Relaxed crystal structures

WO2F (P4/mmm), relaxed in r2SCAN:
{"group": "P4/mmm", "cell": {"a": 3.782, "c": 4.022}, "sites": [["W", "1a", 0, 0, 0], ["O", "2f", 0, 0.5, 0], ["F", "1b", 0, 0, 0.5]]}

K4W3O10 (I4/mmm), relaxed in r2SCAN:
{"group": "I4/mmm", "cell": {"a": 3.916, "c": 29.187}, "sites": [["W", "2a", 0, 0, 0], ["W", "4e", 0, 0, 0.1362], ["K", "4e", 0, 0, 0.4323], ["K", "4e", 0, 0, 0.2933], ["O", "4c", 0, 0.5, 0], ["O", "4e", 0, 0, 0.0674], ["O", "8g", 0, 0.5, 0.1343], ["O", "4e", 0, 0, 0.199]]}

K3W3O10 (Cmcm), relaxed in r2SCAN:
{"group": "Cmcm", "cell": {"a": 3.882, "b": 28.834, "c": 7.75}, "sites": [["W", "4a", 0, 0, 0], ["W", "8f", 0, 0.1426, -0.0003], ["K", "4c", 0, 0.5696, 0.25], ["K", "4c", 0, 0.4301, 0.25], ["K", "4c", 0, 0.7319, 0.25], ["O", "4b", 0, 0.5, 0], ["O", "4c", 0, 0.0002, 0.25], ["O", "8f", 0, 0.0657, -0.0011], ["O", "8f", 0, 0.6357, 0.0004], ["O", "4c", 0, 0.135, 0.25], ["O", "4c", 0, 0.8635, 0.25], ["O", "8f", 0, 0.203, 0.0085]]}

K4W4O13 (Cmcm), relaxed in r2SCAN:
{"group": "Cmcm", "cell": {"a": 3.892, "b": 36.641, "c": 7.77}, "sites": [["W", "8f", 0, 0.0542, -0.0001], ["W", "8f", 0, 0.1654, -0.0002], ["K", "4c", 0, 0.5, 0.25], ["K", "4c", 0, 0.6087, 0.25], ["K", "4c", 0, 0.3911, 0.25], ["K", "4c", 0, 0.7361, 0.25], ["O", "4a", 0, 0, 0], ["O", "8f", 0, 0.5534, 0], ["O", "4c", 0, 0.0535, 0.25], ["O", "4c", 0, 0.9467, 0.25], ["O", "8f", 0, 0.106, -0.0013], ["O", "8f", 0, 0.6605, 0.0004], ["O", "4c", 0, 0.1599, 0.25], ["O", "4c", 0, 0.8386, 0.25], ["O", "8f", 0, 0.213, 0.0093]]}

Rb4W4O13 (Cmcm), relaxed in r2SCAN:
{"group": "Cmcm", "cell": {"a": 3.925, "b": 37.655, "c": 7.846}, "sites": [["W", "8f", 0, 0.0536, 0], ["W", "8f", 0, 0.1643, -0.0013], ["Rb", "4c", 0, 0.5, 0.25], ["Rb", "4c", 0, 0.6077, 0.25], ["Rb", "4c", 0, 0.3924, 0.25], ["Rb", "4c", 0, 0.7343, 0.25], ["O", "4a", 0, 0, 0], ["O", "8f", 0, 0.5528, 0], ["O", "4c", 0, 0.0528, 0.25], ["O", "4c", 0, 0.9472, 0.25], ["O", "8f", 0, 0.1041, 0], ["O", "8f", 0, 0.66, 0.0003], ["O", "4c", 0, 0.1603, 0.25], ["O", "4c", 0, 0.8402, 0.25], ["O", "8f", 0, 0.2104, 0.0011]]}

Rb4W4O13 (P4/mmm), relaxed in r2SCAN:
{"group": "P4/mmm", "cell": {"a": 3.918, "c": 18.701}, "sites": [["W", "2g", 0, 0, 0.1079], ["W", "2g", 0, 0, 0.3307], ["Rb", "1c", 0.5, 0.5, 0], ["Rb", "2h", 0.5, 0.5, 0.2168], ["Rb", "1d", 0.5, 0.5, 0.5], ["O", "1a", 0, 0, 0], ["O", "4i", 0, 0.5, 0.1064], ["O", "2g", 0, 0, 0.21], ["O", "4i", 0, 0.5, 0.3223], ["O", "2g", 0, 0, 0.4238]]}

K3W2O7 (I4/mmm), relaxed in r2SCAN:
{"group": "I4/mmm", "cell": {"a": 3.921, "c": 21.282}, "sites": [["W", "4e", 0, 0, 0.0944], ["K", "2b", 0, 0, 0.5], ["K", "4e", 0, 0, 0.3099], ["O", "2a", 0, 0, 0], ["O", "8g", 0, 0.5, 0.0916], ["O", "4e", 0, 0, 0.1803]]}

K4W4O13 (P4/mmm), relaxed in r2SCAN:
{"group": "P4/mmm", "cell": {"a": 3.881, "c": 18.441}, "sites": [["W", "2g", 0, 0, 0.1078], ["W", "2g", 0, 0, 0.3293], ["K", "1c", 0.5, 0.5, 0], ["K", "2h", 0.5, 0.5, 0.2168], ["K", "1d", 0.5, 0.5, 0.5], ["O", "1a", 0, 0, 0], ["O", "4i", 0, 0.5, 0.1062], ["O", "2g", 0, 0, 0.2109], ["O", "4i", 0, 0.5, 0.3196], ["O", "2g", 0, 0, 0.4241]]}

Rb4W4O13 (Cmcm), relaxed in r2SCAN:
{"group": "Cmcm", "cell": {"a": 3.945, "b": 48.973, "c": 5.724}, "sites": [["W", "4c", 0, 0.0284, 0.25], ["W", "4c", 0, 0.9145, 0.25], ["W", "4c", 0, 0.1443, 0.25], ["W", "4c", 0, 0.7956, 0.25], ["Rb", "4c", 0, 0.4715, 0.25], ["Rb", "4c", 0, 0.5857, 0.25], ["Rb", "4c", 0, 0.357, 0.25], ["Rb", "4c", 0, 0.7122, 0.25], ["O", "4a", 0, 0, 0], ["O", "4c", 0, 0.5283, 0.25], ["O", "4c", 0, 0.4147, 0.25], ["O", "4c", 0, 0.6423, 0.25], ["O", "4c", 0, 0.3019, 0.25], ["O", "8f", 0, 0.0569, -0.0003], ["O", "8f", 0, 0.1134, -0.0027], ["O", "8f", 0, 0.1694, 0.0137], ["O", "8f", 0, 0.2274, -0.0226]]}

Rb4W4O13 (P4/mmm), relaxed in r2SCAN:
{"group": "P4/mmm", "cell": {"a": 3.919, "c": 37.449}, "sites": [["W", "1a", 0, 0, 0], ["W", "2g", 0, 0, 0.1125], ["W", "2g", 0, 0, 0.2812], ["W", "2g", 0, 0, 0.3929], ["W", "1b", 0, 0, 0.5], ["Rb", "2h", 0.5, 0.5, 0.0549], ["Rb", "2h", 0.5, 0.5, 0.1972], ["Rb", "2h", 0.5, 0.5, 0.3385], ["Rb", "2h", 0.5, 0.5, 0.4467], ["O", "2f", 0, 0.5, 0], ["O", "2g", 0, 0, 0.0508], ["O", "4i", 0, 0.5, 0.1078], ["O", "2g", 0, 0, 0.1588], ["O", "2g", 0, 0, 0.2347], ["O", "4i", 0, 0.5, 0.2857], ["O", "2g", 0, 0, 0.3423], ["O", "4i", 0, 0.5, 0.3937], ["O", "2g", 0, 0, 0.4463], ["O", "2e", 0, 0.5, 0.5]]}
